Relaxed structures: Fm-3m Ir(100) on Pnma MoO3(100)

2 cells of Ir(100) on 1 of MoO3(100), with [010] along [010]; the film is strained by +1.8% and −3.8% in the plane and +1.0% along its normal. The learned potential PET-MAD placed the film on the substrate, for up to three pairs of terminations. DFT then relaxed up to 6 Å on each side of the interface, with the rest of the substrate held and the rest of the film rigid, and the same atoms of each slab alone.

The interface (Ir14Mo6O18), relaxed in r2SCAN+rVV10:
38
Lattice="3.6869 0 0 0 3.9015 0 0 0 48" pbc="T T F"
O 0.919 0.112 7.32
Mo 0.919 0.282 8.977
O 0.918 2.015 9.193
O 2.762 3.886 9.518
O 0.917 0.001 11.355
O 2.76 1.88 11.654
Mo 2.764 3.609 11.882
O 2.765 3.767 13.547
O 0.922 1.817 14.142
Mo 0.922 1.651 15.808
O 0.922 3.819 16.03
O 2.765 1.95 16.338
O 0.922 1.951 18.159
O 2.765 0.082 18.467
Mo 2.765 2.25 18.689
O 2.765 2.085 20.355
O 0.922 0.134 20.95
Mo 0.921 0.306 22.611
O 0.92 2.047 22.82
O 2.764 0.03 23.187
O 0.919 0.054 24.936
O 2.763 1.931 25.326
Mo 2.764 3.691 25.434
O 2.762 3.859 27.176
Ir 2.759 3.899 29.124
Ir 0.916 1.95 29.302
Ir 0.916 0.001 31.074
Ir 2.759 1.953 31.12
Ir 2.759 0.003 33.033
Ir 0.916 1.953 33.059
Ir 0.916 0.003 34.977
Ir 2.759 1.954 34.977
Ir 2.759 0.003 36.925
Ir 0.916 1.954 36.925
Ir 0.918 0.001 38.866
Ir 2.761 1.951 38.866
Ir 2.763 0.001 40.715
Ir 0.919 1.952 40.715

The strained slab of Fm-3m Ir(100) alone (Ir14), relaxed in r2SCAN+rVV10:
14
Lattice="3.6869 0 0 0 3.9015 0 0 0 25.6" pbc="T T F"
Ir 2.756 0.045 7.079
Ir 0.912 1.995 7.079
Ir 0.912 0.045 8.915
Ir 2.756 1.995 8.915
Ir 2.756 0.044 10.889
Ir 0.912 1.995 10.889
Ir 0.912 0.044 12.8
Ir 2.756 1.995 12.8
Ir 2.756 0.044 14.747
Ir 0.912 1.995 14.747
Ir 0.914 0.042 16.688
Ir 2.757 1.993 16.688
Ir 2.76 0.043 18.538
Ir 0.916 1.994 18.538
